Relaxed point defects in Bi4Cu4S9 (Pnma)

Each is one defect in a periodic cell, named by the atoms that it adds and removes. Nearby atoms may have rearranged, and its site needn't be the most stable one. Unless it was free, the lattice is the bulk crystal's, which may come from another functional.

One interstitial S atom (Bi48Cu48S109, charge -2), relaxed in r2SCAN:
205
Lattice="0 0 -11.6162 0 -11.7712 0 -31.8959 0 0" pbc="T T T"
S -24.343 -8.81 -11.483
S -24.34 -0.947 -11.486
S -24.415 -4.876 -11.41
S -1.951 -10.75 -11.221
Cu -22.171 -8.833 -10.838
S -4.622 -8.837 -10.76
Cu -22.223 -4.901 -10.815
S -4.572 -4.919 -10.794
Cu -22.169 -0.983 -10.84
S -4.616 -1.003 -10.768
Cu -16.456 -8.828 -10.675
Cu -16.457 -4.904 -10.673
Cu -16.455 -0.98 -10.675
S -11.037 -10.793 -10.522
Bi -13.077 -8.835 -10.458
S -11.052 -6.864 -10.506
Bi -13.09 -4.912 -10.451
S -11.054 -2.951 -10.504
Bi -13.078 -0.987 -10.457
Cu -27.53 -10.78 -10.273
S -18.693 -8.815 -10.334
S -18.695 -4.892 -10.331
S -0.847 -4.871 -10.297
S -18.692 -0.974 -10.335
S -0.772 -8.29 -10.201
Cu -27.491 -6.974 -10.212
Bi -30.751 -6.674 -10.185
Bi -30.754 -3.069 -10.185
Cu -27.492 -2.753 -10.203
S -0.776 -1.451 -10.182
Bi -31.427 -10.76 -10.125
S -15.31 -10.788 -10.098
S -15.311 -6.865 -10.096
S -15.31 -2.94 -10.096
Bi -7.069 -8.854 -9.993
Bi -6.995 -4.934 -9.98
Bi -7.066 -1.004 -9.993
Cu -25.681 -8.823 -9.712
Cu -25.917 -4.88 -9.726
Cu -25.676 -0.945 -9.716
S -21.813 -10.786 -9.572
S -28.753 -8.842 -9.642
S -21.82 -6.865 -9.565
S -21.819 -2.931 -9.563
S -28.775 -0.905 -9.634
S -28.33 -4.867 -9.494
Bi -3.422 -6.865 -8.954
Bi -3.412 -2.964 -8.961
Bi -3.63 -10.8 -8.945
S -25.816 -10.77 -8.652
S -9.908 -10.797 -8.717
S -9.912 -6.874 -8.707
S -9.915 -2.952 -8.704
S -25.691 -6.891 -8.58
S -25.692 -2.866 -8.577
Bi -19.423 -10.775 -8.494
Bi -19.423 -6.851 -8.5
Bi -19.421 -2.926 -8.496
S -6.096 -10.816 -7.89
S -5.882 -6.868 -7.926
S -5.882 -2.973 -7.937
S -12.858 -8.833 -7.789
S -12.864 -4.907 -7.783
S -12.858 -0.978 -7.788
Cu -9.76 -4.915 -7.652
Cu -9.842 -8.836 -7.644
Cu -9.843 -0.984 -7.645
Bi -23.018 -8.816 -7.49
Bi -23.018 -4.896 -7.484
Bi -23.013 -0.972 -7.489
S -31.106 -6.798 -7.357
S -31.118 -2.986 -7.353
S -31.292 -10.78 -7.284
Bi -15.072 -10.788 -7.324
Bi -15.073 -6.864 -7.319
Bi -15.072 -2.941 -7.319
S -2.683 -8.776 -7.171
S -2.689 -4.912 -7.155
S -2.7 -1.049 -7.167
Cu -11.64 -10.787 -7.132
S -16.921 -8.829 -7.147
Cu -11.64 -6.861 -7.132
S -16.919 -4.904 -7.147
Cu -11.642 -2.945 -7.132
S -16.919 -0.981 -7.148
Bi -29.052 -8.812 -7.039
Bi -29.065 -0.936 -7.029
S -26.992 -10.772 -6.884
S -26.905 -6.932 -6.852
Bi -28.853 -4.869 -6.929
Cu -0.451 -4.902 -6.76
S -26.903 -2.823 -6.845
S -20.523 -8.817 -6.717
Cu -6.299 -8.806 -6.681
Cu -0.437 -8.721 -6.699
S -20.529 -4.891 -6.717
Cu -6.22 -4.907 -6.652
Cu -6.308 -1.062 -6.676
Cu -0.457 -1.061 -6.677
S -20.52 -0.963 -6.717
S -8.454 -8.816 -5.921
S -8.389 -4.904 -5.918
S -8.458 -1.002 -5.919
S -23.517 -10.779 -5.681
S -23.486 -6.856 -5.671
S -23.481 -2.932 -5.674
Cu -25.698 -10.79 -4.992
Cu -31.456 -10.787 -4.862
S -11.389 -10.794 -4.887
Cu -31.393 -6.88 -4.895
Cu -25.643 -6.867 -4.933
S -11.397 -6.86 -4.888
S -11.403 -2.957 -4.887
Cu -31.396 -2.928 -4.896
Cu -25.632 -2.92 -4.928
Bi -2.949 -10.83 -4.769
S -4.966 -8.798 -4.816
S -4.896 -4.91 -4.774
S -4.973 -1.052 -4.813
Bi -2.837 -6.921 -4.651
Bi -2.83 -2.94 -4.654
S -29.203 -10.768 -4.491
S -14.993 -10.782 -4.463
Cu -20.261 -8.829 -4.48
S -14.991 -6.858 -4.463
S -29.146 -6.842 -4.493
Cu -20.269 -4.904 -4.476
S -29.148 -2.921 -4.492
S -14.993 -2.933 -4.463
Cu -20.262 -0.981 -4.478
Bi -16.842 -8.822 -4.293
S -0.704 -8.807 -4.266
Bi -16.843 -4.897 -4.288
S -0.657 -4.9 -4.323
Bi -16.842 -0.974 -4.293
S -0.712 -0.985 -4.261
Bi -8.902 -10.79 -4.117
Bi -8.907 -6.864 -4.112
Bi -8.915 -2.946 -4.107
Cu -22.13 -10.771 -3.957
Cu -22.093 -6.85 -3.96
Cu -22.11 -2.932 -3.948
S -19.044 -10.784 -3.824
S -19.05 -6.855 -3.817
S -19.052 -2.942 -3.817
S -26.036 -8.83 -3.716
S -26.036 -4.891 -3.717
S -26.037 -0.956 -3.709
Bi -12.5 -8.831 -3.107
S -6.144 -8.828 -3.053
Bi -12.508 -4.906 -3.111
Bi -12.501 -0.982 -3.108
S -6.152 -1.019 -3.052
S -6.068 -4.92 -2.996
S -21.988 -8.81 -2.905
S -22.003 -4.891 -2.89
S -21.989 -0.963 -2.906
Bi -28.48 -8.812 -2.686
Bi -28.485 -4.881 -2.685
Bi -28.491 -0.948 -2.682
S -3.377 -10.828 -2.245
S -10.103 -8.826 -2.04
S -3.153 -6.887 -2.007
S -10.122 -4.906 -2.033
S -3.138 -2.955 -2.008
S -10.105 -0.984 -2.04
Cu -5.992 -10.802 -1.913
Cu -6.185 -6.893 -1.941
Cu -6.21 -2.953 -1.938
Bi -24.882 -10.757 -1.698
Bi -24.895 -6.817 -1.632
Bi -24.905 -2.922 -1.637
S -16.613 -8.826 -1.516
S -16.61 -4.902 -1.515
Bi -0.842 -4.883 -1.501
S -16.612 -0.979 -1.516
Cu -4.352 -8.818 -1.419
S -30.888 -6.821 -1.388
Cu -4.353 -4.903 -1.42
S -30.916 -2.951 -1.389
Cu -4.387 -1.061 -1.42
S -30.916 -10.792 -1.305
S -13.232 -10.791 -1.275
Bi -0.947 -8.807 -1.344
S -13.235 -6.872 -1.269
S -13.234 -2.936 -1.268
Bi -0.988 -0.937 -1.324
Bi -18.824 -10.775 -1.155
S -20.853 -8.821 -1.104
Bi -18.836 -6.848 -1.147
S -20.881 -4.893 -1.081
Bi -18.835 -2.931 -1.147
S -20.852 -0.967 -1.106
S -27.318 -10.767 -0.893
Cu -15.471 -10.789 -0.943
S -27.331 -6.859 -0.864
Cu -15.474 -6.865 -0.942
S -27.34 -2.892 -0.856
Cu -15.473 -2.941 -0.942
Cu -9.698 -10.786 -0.79
Cu -9.742 -6.86 -0.778
Cu -9.748 -2.944 -0.777
S -7.502 -10.805 -0.217
S -7.555 -6.877 -0.186
S -7.564 -2.972 -0.177

One interstitial S atom (Bi48Cu48S109, charge +1, atomic moments summing to 0.8 μB), loosely relaxed in r2SCAN:
205
Lattice="0 0 -11.6162 0 -11.7712 0 -31.8959 0 0" pbc="T T T"
S -24.39 -8.82 -11.536
S -24.405 -4.894 -11.534
S -24.367 -0.975 -11.537
S -15.58 -9.919 -10.915
Cu -22.202 -0.981 -10.852
Cu -22.233 -8.809 -10.837
Cu -22.245 -4.877 -10.841
S -4.526 -8.832 -10.705
Cu -16.502 -4.905 -10.65
S -4.522 -4.91 -10.704
Cu -16.638 -1.399 -10.671
S -4.529 -0.984 -10.703
Bi -12.987 -8.736 -10.57
S -10.944 -10.785 -10.502
S -10.929 -6.835 -10.504
Bi -12.975 -4.897 -10.459
S -10.892 -3.004 -10.488
Bi -12.864 -1.039 -10.45
S -18.883 -8.725 -10.355
S -18.74 -4.87 -10.354
Cu -27.582 -10.791 -10.295
S -0.958 -8.827 -10.286
Cu -27.586 -6.868 -10.296
S -0.958 -4.902 -10.285
Cu -27.585 -2.941 -10.297
S -18.813 -1.006 -10.339
S -0.959 -0.979 -10.286
S -15.238 -6.767 -10.166
Bi -31.004 -10.789 -10.115
Bi -31.004 -6.865 -10.115
S -15.224 -3.088 -10.065
Bi -31.004 -2.941 -10.116
Bi -6.982 -8.832 -9.919
Bi -6.977 -4.905 -9.913
Bi -6.984 -0.982 -9.917
S -15.305 -11.545 -9.751
Cu -25.756 -8.826 -9.79
Cu -25.785 -4.903 -9.793
Cu -25.735 -0.979 -9.791
S -28.792 -8.826 -9.654
Cu -16.766 -8.435 -9.687
S -28.792 -4.902 -9.654
S -28.791 -0.978 -9.655
S -21.879 -10.776 -9.583
S -21.928 -6.826 -9.572
S -21.884 -2.929 -9.569
Bi -3.412 -10.791 -8.915
Bi -3.41 -6.869 -8.914
Bi -3.412 -2.942 -8.914
S -25.845 -10.787 -8.721
S -9.811 -10.818 -8.717
S -25.848 -6.863 -8.718
S -9.822 -6.893 -8.695
S -9.765 -2.978 -8.694
S -25.85 -2.937 -8.719
Bi -19.505 -10.761 -8.5
Bi -19.542 -6.801 -8.513
Bi -19.486 -2.924 -8.499
S -5.829 -10.794 -7.86
S -5.827 -6.872 -7.859
S -5.829 -2.946 -7.859
S -12.819 -8.861 -7.842
S -12.767 -4.943 -7.775
S -12.679 -1.053 -7.762
Cu -9.749 -8.86 -7.645
Cu -9.718 -4.932 -7.637
Cu -9.857 -1.006 -7.6
Bi -23.061 -8.803 -7.499
Bi -23.08 -4.868 -7.505
Bi -23.055 -0.953 -7.514
S -16.747 -8.914 -7.411
S -31.239 -10.789 -7.34
S -31.238 -6.865 -7.34
Bi -14.957 -6.819 -7.337
S -31.238 -2.942 -7.34
Bi -15.035 -2.95 -7.285
S -16.866 -4.903 -7.16
Bi -14.912 -10.82 -7.071
Cu -11.561 -10.787 -7.138
S -2.713 -8.83 -7.085
Cu -11.559 -6.912 -7.137
S -2.715 -4.904 -7.087
Cu -11.552 -3.026 -7.125
S -2.715 -0.98 -7.086
Bi -29.034 -8.829 -6.997
Bi -29.035 -4.905 -6.997
Bi -29.036 -0.98 -6.999
S -16.86 -0.983 -7.013
S -27.001 -10.79 -6.934
S -27.001 -6.867 -6.93
S -27.003 -2.939 -6.932
Cu -0.473 -8.828 -6.751
Cu -0.475 -4.904 -6.75
Cu -0.474 -0.98 -6.751
S -20.565 -8.807 -6.732
S -20.607 -4.86 -6.722
S -20.57 -0.935 -6.733
Cu -6.186 -8.831 -6.606
Cu -6.181 -4.908 -6.606
Cu -6.201 -0.979 -6.608
S -8.353 -8.843 -5.914
S -8.34 -4.924 -5.897
S -8.378 -0.996 -5.925
S -23.544 -10.765 -5.707
S -23.53 -6.847 -5.698
S -23.546 -2.9 -5.699
Cu -25.711 -10.782 -5.029
Cu -25.703 -6.863 -5.03
Cu -25.714 -2.931 -5.027
Cu -31.399 -10.789 -4.88
S -11.323 -10.807 -4.89
Cu -31.397 -6.865 -4.88
S -11.317 -6.884 -4.887
S -11.304 -2.983 -4.872
Cu -31.397 -2.941 -4.88
S -4.881 -8.829 -4.711
S -4.877 -4.907 -4.71
S -4.888 -0.982 -4.714
Bi -2.848 -10.792 -4.642
Bi -2.843 -6.868 -4.64
Bi -2.848 -2.942 -4.64
S -29.161 -10.786 -4.548
Cu -20.34 -8.824 -4.484
S -29.161 -6.864 -4.545
S -15.004 -6.861 -4.536
Cu -20.338 -4.843 -4.485
S -29.16 -2.938 -4.546
Cu -20.335 -0.962 -4.484
Bi -16.974 -8.723 -4.39
S -14.981 -2.938 -4.42
S -0.64 -8.828 -4.295
Bi -16.832 -4.875 -4.299
S -0.641 -4.903 -4.295
S -0.64 -0.981 -4.295
S -15.085 -10.707 -4.196
Bi -16.88 -1.008 -4.228
Bi -8.833 -10.809 -4.125
Bi -8.835 -6.888 -4.104
Bi -8.821 -2.962 -4.106
Cu -22.186 -10.754 -3.96
Cu -22.143 -6.822 -3.964
Cu -22.167 -2.889 -3.964
S -19.132 -6.812 -3.871
S -19.067 -2.909 -3.857
S -19.084 -10.778 -3.832
S -26.061 -8.819 -3.776
S -26.06 -4.897 -3.78
S -26.064 -0.968 -3.776
Bi -12.395 -8.829 -3.13
Bi -12.416 -4.898 -3.104
Bi -12.4 -1.006 -3.098
S -22.046 -8.791 -2.912
S -6.034 -8.839 -2.925
S -22.048 -4.852 -2.915
S -6.034 -4.917 -2.927
S -6.036 -0.991 -2.925
S -22.031 -0.937 -2.904
Bi -28.472 -8.824 -2.717
Bi -28.472 -4.899 -2.719
Bi -28.473 -0.974 -2.716
S -3.099 -10.794 -1.982
S -10.014 -8.827 -2.028
S -3.098 -6.868 -1.982
S -10.02 -4.91 -2.035
S -3.102 -2.945 -1.982
S -10.01 -0.993 -2.032
Cu -6.099 -10.799 -1.851
S -16.725 -8.642 -1.773
Cu -6.099 -6.878 -1.849
Cu -6.097 -2.955 -1.85
Bi -24.903 -10.786 -1.719
Bi -24.907 -6.861 -1.721
Bi -24.908 -2.937 -1.721
Cu -15.343 -10.627 -1.613
Bi -0.882 -8.832 -1.522
S -16.619 -4.86 -1.529
Bi -0.882 -4.907 -1.52
Bi -0.882 -0.984 -1.522
S -30.93 -10.794 -1.351
S -30.931 -6.87 -1.352
S -30.929 -2.947 -1.352
S -16.595 -0.928 -1.432
S -13.097 -10.823 -1.28
Cu -4.302 -8.829 -1.33
S -13.203 -6.883 -1.291
Cu -4.304 -4.906 -1.331
S -13.181 -2.962 -1.267
Cu -4.303 -0.981 -1.329
Bi -18.836 -10.764 -1.185
Bi -18.898 -6.819 -1.196
Bi -18.855 -2.932 -1.176
S -20.901 -8.796 -1.118
S -20.921 -4.85 -1.11
S -20.869 -0.94 -1.118
Cu -15.456 -6.841 -0.983
S -27.356 -10.783 -0.924
S -27.361 -6.86 -0.927
S -27.361 -2.931 -0.927
Cu -15.43 -2.938 -0.941
Cu -9.647 -10.793 -0.776
Cu -9.638 -6.86 -0.776
Cu -9.632 -2.946 -0.78
S -7.476 -10.795 -0.114
S -7.473 -6.868 -0.111
S -7.469 -2.947 -0.111

Bi in place of one Cu atom (Bi49Cu47S108, charge +2), relaxed in r2SCAN:
204
Lattice="0 0 -11.6162 0 -11.7712 0 -31.8959 0 0" pbc="T T T"
S -24.265 -8.803 -11.478
S -24.274 -1.011 -11.477
S -24.309 -4.906 -11.382
Cu -22.075 -8.829 -10.844
Cu -22.107 -4.91 -10.824
Cu -22.084 -0.985 -10.84
Cu -16.422 -8.828 -10.686
S -4.583 -8.825 -10.684
Cu -16.439 -4.905 -10.684
S -4.588 -4.903 -10.682
Cu -16.424 -0.981 -10.686
S -4.583 -0.978 -10.684
S -11.038 -10.788 -10.487
S -11.038 -6.864 -10.486
S -11.039 -2.94 -10.486
Cu -27.682 -10.791 -10.398
Bi -13.069 -8.823 -10.443
Bi -13.069 -4.899 -10.442
Bi -13.069 -0.976 -10.443
S -18.662 -8.83 -10.338
S -1.01 -8.822 -10.311
Cu -27.587 -6.857 -10.281
S -18.679 -4.912 -10.337
S -1.041 -4.902 -10.307
Cu -27.591 -2.955 -10.283
S -18.664 -0.993 -10.338
S -1.012 -0.984 -10.311
Bi -31.081 -10.788 -10.172
Bi -31.078 -6.853 -10.165
Bi -31.079 -2.95 -10.166
S -15.291 -10.792 -10.096
S -15.294 -6.864 -10.096
S -15.295 -2.947 -10.096
Bi -7.06 -8.82 -9.901
Bi -7.065 -4.896 -9.901
Bi -7.06 -0.971 -9.901
Cu -25.705 -8.774 -9.807
Cu -25.742 -1.038 -9.83
S -28.875 -8.792 -9.734
Cu -25.745 -4.901 -9.699
S -28.871 -1.012 -9.731
S -21.742 -10.791 -9.586
S -21.743 -6.88 -9.571
S -28.805 -4.905 -9.638
S -21.745 -2.937 -9.572
S -25.893 -10.792 -8.921
Bi -3.491 -10.785 -8.901
Bi -3.494 -6.864 -8.908
Bi -3.495 -2.934 -8.91
S -9.902 -10.796 -8.685
S -25.873 -6.872 -8.693
S -9.901 -6.872 -8.685
S -25.876 -2.931 -8.69
S -9.901 -2.948 -8.685
Bi -19.308 -10.801 -8.534
Bi -19.303 -6.874 -8.505
Bi -19.306 -2.956 -8.506
S -5.88 -10.789 -7.828
S -12.856 -8.83 -7.774
S -5.879 -6.865 -7.826
S -12.854 -4.906 -7.774
S -5.881 -2.943 -7.827
S -12.856 -0.982 -7.774
Bi -22.866 -8.752 -7.634
Cu -9.763 -8.834 -7.633
Cu -9.763 -4.91 -7.632
Bi -22.867 -1.067 -7.637
Cu -9.763 -0.986 -7.633
Bi -22.942 -4.908 -7.496
S -31.288 -10.79 -7.346
S -27.252 -10.791 -7.341
Bi -15.051 -10.794 -7.332
S -31.293 -6.858 -7.339
Bi -15.049 -6.871 -7.332
S -31.294 -2.95 -7.338
Bi -15.05 -2.946 -7.332
S -16.916 -8.829 -7.153
S -16.918 -4.907 -7.152
S -16.917 -0.985 -7.153
Cu -11.635 -10.79 -7.126
S -2.764 -8.824 -7.067
Bi -29.226 -8.742 -7.098
Cu -11.634 -6.866 -7.126
S -2.747 -4.898 -7.064
Cu -11.634 -2.943 -7.126
Bi -29.235 -1.073 -7.091
S -2.767 -0.975 -7.067
Bi -29.009 -4.91 -7
S -27.026 -6.894 -6.907
S -27.028 -2.918 -6.904
Cu -0.53 -8.818 -6.76
Cu -0.534 -0.991 -6.764
S -20.472 -8.827 -6.731
S -20.489 -4.908 -6.725
Cu -0.523 -4.905 -6.699
S -20.472 -0.991 -6.732
Cu -6.227 -8.828 -6.567
Cu -6.227 -4.904 -6.568
Cu -6.227 -0.979 -6.567
S -8.395 -8.826 -5.887
S -8.396 -4.902 -5.886
S -8.395 -0.978 -5.887
S -23.355 -10.795 -5.773
S -23.492 -6.87 -5.732
S -23.492 -2.944 -5.731
Cu -25.665 -6.762 -5.07
Cu -25.664 -3.05 -5.072
Bi -25.945 -10.783 -4.996
Cu -31.26 -10.789 -4.914
S -11.384 -10.788 -4.883
Cu -31.43 -6.87 -4.856
S -11.384 -6.864 -4.882
Cu -31.436 -2.94 -4.854
S -11.384 -2.941 -4.882
S -4.905 -8.826 -4.678
Bi -2.889 -6.859 -4.653
S -4.902 -4.903 -4.68
Bi -2.892 -2.946 -4.653
S -4.905 -0.979 -4.677
Bi -2.875 -10.788 -4.646
S -28.969 -10.791 -4.51
S -14.973 -10.788 -4.468
Cu -20.259 -8.825 -4.483
S -29.183 -6.871 -4.509
S -14.974 -6.865 -4.466
Cu -20.263 -4.905 -4.482
S -29.187 -2.937 -4.507
S -14.973 -2.939 -4.467
Cu -20.26 -0.984 -4.483
S -0.589 -8.874 -4.305
Bi -16.811 -8.823 -4.318
Bi -16.814 -4.902 -4.316
S -0.655 -4.906 -4.288
Bi -16.811 -0.98 -4.318
S -0.589 -0.933 -4.307
Bi -8.928 -10.785 -4.09
Bi -8.929 -6.864 -4.091
Bi -8.929 -2.936 -4.09
Cu -22.042 -10.785 -3.976
Cu -22.12 -6.86 -3.983
Cu -22.119 -2.938 -3.983
S -19.058 -10.79 -3.851
S -19.056 -6.866 -3.85
S -19.056 -2.941 -3.849
S -26.016 -4.904 -3.72
S -26.037 -8.518 -3.58
S -26.031 -1.283 -3.583
Bi -12.493 -8.822 -3.088
Bi -12.493 -4.898 -3.086
Bi -12.494 -0.975 -3.087
S -22.005 -8.818 -2.907
S -6.032 -8.833 -2.869
S -22.009 -4.9 -2.908
S -6.022 -4.91 -2.866
S -22.006 -0.981 -2.906
S -6.032 -0.986 -2.868
Bi -28.463 -4.906 -2.713
Bi -28.533 -8.755 -2.598
Bi -28.529 -1.057 -2.599
S -3.073 -10.791 -1.962
S -10.088 -8.828 -2.023
S -3.064 -6.869 -1.963
S -10.088 -4.904 -2.022
S -3.065 -2.943 -1.963
S -10.088 -0.98 -2.023
Cu -6.194 -10.795 -1.828
Cu -6.196 -6.872 -1.828
Cu -6.196 -2.948 -1.828
Bi -0.895 -8.832 -1.563
Bi -24.798 -6.791 -1.619
Bi -24.797 -3.028 -1.624
Bi -0.896 -0.98 -1.564
Bi -24.762 -10.795 -1.521
S -16.598 -8.828 -1.524
S -16.595 -4.904 -1.523
Bi -0.91 -4.906 -1.534
S -16.597 -0.982 -1.524
S -30.892 -10.791 -1.357
S -13.21 -10.785 -1.267
Cu -4.315 -8.829 -1.31
S -30.908 -6.875 -1.342
S -13.209 -6.862 -1.266
Cu -4.314 -4.905 -1.306
S -30.909 -2.937 -1.342
S -13.208 -2.937 -1.266
Cu -4.315 -0.981 -1.31
Bi -18.78 -10.795 -1.212
Bi -18.786 -6.867 -1.209
Bi -18.787 -2.95 -1.209
S -20.823 -8.828 -1.142
S -20.846 -4.907 -1.121
S -20.828 -0.986 -1.139
S -27.3 -10.784 -0.972
Cu -15.446 -10.791 -0.931
Cu -15.446 -6.866 -0.932
S -27.301 -6.834 -0.886
S -27.299 -2.974 -0.886
Cu -15.445 -2.943 -0.932
Cu -9.731 -10.789 -0.763
Cu -9.732 -6.866 -0.763
Cu -9.732 -2.942 -0.763
S -7.56 -10.785 -0.085
S -7.561 -6.861 -0.085
S -7.561 -2.937 -0.085

Bi in place of one Cu atom (Bi49Cu47S108, charge -2), loosely relaxed in r2SCAN:
204
Lattice="0 0 -11.6162 0 -11.7712 0 -31.8959 0 0" pbc="T T T"
S -24.237 -8.698 -11.6
S -24.272 -4.825 -11.466
S -24.307 -0.915 -11.498
Cu -22.079 -8.731 -10.868
Cu -22.086 -4.807 -10.868
Cu -22.13 -0.912 -10.872
S -4.607 -8.921 -10.701
Cu -16.371 -8.822 -10.684
S -4.649 -4.979 -10.684
Cu -16.376 -4.897 -10.683
Cu -16.376 -0.976 -10.681
S -4.6 -1.038 -10.683
S -11.018 -10.788 -10.48
S -11.022 -6.868 -10.48
S -11.018 -2.939 -10.478
S -18.61 -8.773 -10.357
Bi -13.053 -8.837 -10.429
Bi -13.051 -4.91 -10.425
S -18.619 -4.841 -10.395
Bi -13.052 -0.989 -10.426
S -18.618 -0.943 -10.373
Cu -27.587 -6.686 -10.285
S -1.337 -5.332 -10.346
Cu -27.696 -3.03 -10.284
S -1.079 -0.899 -10.255
S -0.999 -8.992 -10.207
S -15.259 -10.778 -10.081
Cu -27.212 -10.39 -10.128
S -15.256 -6.849 -10.083
S -15.252 -2.929 -10.084
Bi -31.102 -6.993 -10.01
Bi -31.396 -3.111 -10.002
Bi -30.959 -10.89 -9.947
Bi -7.046 -8.885 -9.888
Bi -7.092 -4.972 -9.891
Bi -7.052 -1.024 -9.908
Cu -25.521 -8.455 -9.793
S -28.718 -8.622 -9.692
Cu -25.55 -4.577 -9.688
S -29.38 -1.505 -9.702
S -21.679 -10.704 -9.616
S -21.703 -6.769 -9.634
S -28.999 -4.907 -9.629
S -21.733 -2.859 -9.616
Cu -25.435 -0.648 -9.582
Bi -3.458 -10.839 -8.857
Bi -3.498 -6.924 -8.917
Bi -3.54 -3.018 -8.879
S -26.05 -2.646 -8.754
S -9.872 -10.798 -8.686
S -25.123 -10.379 -8.691
S -9.878 -6.876 -8.685
S -25.853 -6.549 -8.742
S -9.873 -2.948 -8.684
Bi -19.286 -10.721 -8.526
Bi -19.326 -6.793 -8.525
Bi -19.352 -2.88 -8.536
S -27.966 -11.304 -8.092
S -5.973 -6.919 -7.865
S -5.917 -10.819 -7.845
S -12.809 -8.829 -7.763
S -12.801 -4.898 -7.762
S -5.958 -2.992 -7.848
S -12.807 -0.985 -7.761
Bi -22.832 -8.802 -7.634
Cu -9.766 -8.835 -7.624
Cu -9.77 -4.911 -7.623
Cu -9.758 -0.987 -7.623
Bi -22.916 -0.895 -7.58
Bi -22.991 -4.865 -7.519
S -31.565 -10.982 -7.268
Bi -15.009 -10.776 -7.293
S -31.314 -6.949 -7.275
Bi -15.015 -6.847 -7.3
Bi -15.025 -2.926 -7.3
S -16.846 -8.817 -7.155
S -16.874 -4.897 -7.156
S -31.642 -3.179 -7.246
S -16.865 -0.971 -7.15
Cu -11.585 -10.792 -7.111
Cu -11.593 -6.866 -7.108
S -2.948 -5.008 -7.057
Cu -11.583 -2.941 -7.1
Bi -28.687 -8.938 -6.966
S -2.782 -8.879 -7.047
Bi -29.141 -4.973 -6.997
Bi -29.534 -1.234 -6.965
S -2.98 -1.072 -7.048
S -26.972 -6.639 -6.936
S -27.136 -2.855 -6.913
S -20.328 -8.753 -6.763
S -20.488 -4.843 -6.766
Cu -0.755 -1.183 -6.768
S -20.424 -0.94 -6.774
Cu -0.524 -8.914 -6.664
Cu -0.734 -5.207 -6.69
Cu -6.264 -8.859 -6.583
Cu -6.27 -4.966 -6.586
Cu -6.236 -0.99 -6.572
Bi -26.232 -10.639 -6.206
S -8.421 -8.842 -5.865
S -8.422 -4.916 -5.865
S -8.401 -0.992 -5.871
S -23.261 -10.692 -5.782
S -23.552 -2.869 -5.766
S -23.494 -6.82 -5.749
Cu -25.739 -2.924 -5.105
Cu -25.668 -6.758 -5.045
S -11.376 -10.8 -4.866
Cu -31.257 -10.703 -4.859
S -11.38 -6.873 -4.863
S -11.372 -2.948 -4.858
Cu -31.385 -6.965 -4.837
S -4.944 -8.894 -4.695
S -4.941 -4.973 -4.689
Cu -31.542 -2.951 -4.749
S -4.929 -1.056 -4.671
Bi -2.867 -10.863 -4.584
Bi -2.896 -6.957 -4.596
S -29.021 -10.804 -4.521
S -14.937 -10.745 -4.459
Cu -20.174 -8.729 -4.516
S -29.148 -6.894 -4.492
S -14.938 -6.837 -4.461
Cu -20.236 -4.83 -4.545
Bi -2.861 -3.041 -4.549
S -14.932 -2.895 -4.464
Cu -20.234 -0.987 -4.539
S -29.284 -2.916 -4.422
Bi -16.804 -8.796 -4.298
S -0.706 -4.993 -4.259
Bi -16.795 -4.873 -4.297
Bi -16.801 -0.953 -4.292
S -0.658 -0.926 -4.252
S -0.671 -8.889 -4.215
Bi -8.906 -10.794 -4.065
Bi -8.91 -6.87 -4.062
Bi -8.899 -2.941 -4.063
Cu -21.935 -10.715 -4.036
Cu -22.14 -6.791 -3.992
Cu -22.221 -2.853 -3.991
S -19.007 -10.749 -3.85
S -18.979 -6.784 -3.85
S -18.976 -2.896 -3.857
S -26.067 -4.824 -3.777
S -25.957 -8.667 -3.638
S -26.024 -1.059 -3.618
Bi -12.495 -8.836 -3.087
Bi -12.492 -4.909 -3.082
Bi -12.493 -0.986 -3.086
S -21.918 -8.753 -2.961
S -21.937 -4.821 -2.982
S -21.945 -0.905 -2.957
S -6.108 -8.906 -2.909
S -6.105 -4.983 -2.904
S -6.098 -1.062 -2.894
Bi -28.468 -4.918 -2.692
Bi -28.377 -8.793 -2.64
Bi -28.433 -1.016 -2.633
S -10.093 -8.839 -2.018
S -10.093 -4.913 -2.012
S -10.093 -0.989 -2.015
S -3.163 -10.876 -1.943
S -3.181 -6.962 -1.948
S -3.159 -3.035 -1.922
Cu -6.185 -10.87 -1.833
Cu -6.187 -6.952 -1.829
Cu -6.189 -3.032 -1.824
Bi -24.878 -10.735 -1.697
Bi -24.834 -6.756 -1.732
Bi -24.887 -2.872 -1.682
S -16.555 -8.815 -1.529
S -16.539 -4.889 -1.535
S -16.546 -0.966 -1.53
Bi -0.891 -1.049 -1.455
Bi -0.882 -8.945 -1.403
Bi -0.956 -5.068 -1.442
S -30.934 -10.884 -1.263
S -13.186 -10.788 -1.254
Cu -4.386 -8.925 -1.324
S -30.951 -6.98 -1.294
S -13.186 -6.869 -1.257
Cu -4.39 -5.002 -1.315
S -13.184 -2.941 -1.254
Cu -4.381 -1.071 -1.314
Bi -18.779 -10.733 -1.185
S -20.787 -8.758 -1.157
Bi -18.774 -6.781 -1.172
S -20.815 -4.835 -1.164
S -31.017 -3.062 -1.208
Bi -18.784 -2.884 -1.166
S -20.819 -0.936 -1.147
Cu -15.429 -10.784 -0.928
Cu -15.429 -6.86 -0.931
S -27.288 -6.78 -0.892
S -27.34 -2.974 -0.864
Cu -15.428 -2.937 -0.929
Cu -9.728 -10.793 -0.763
Cu -9.729 -6.87 -0.763
Cu -9.727 -2.943 -0.761
S -27.264 -10.752 -0.743
S -7.567 -10.843 -0.097
S -7.57 -6.927 -0.094
S -7.568 -2.989 -0.086
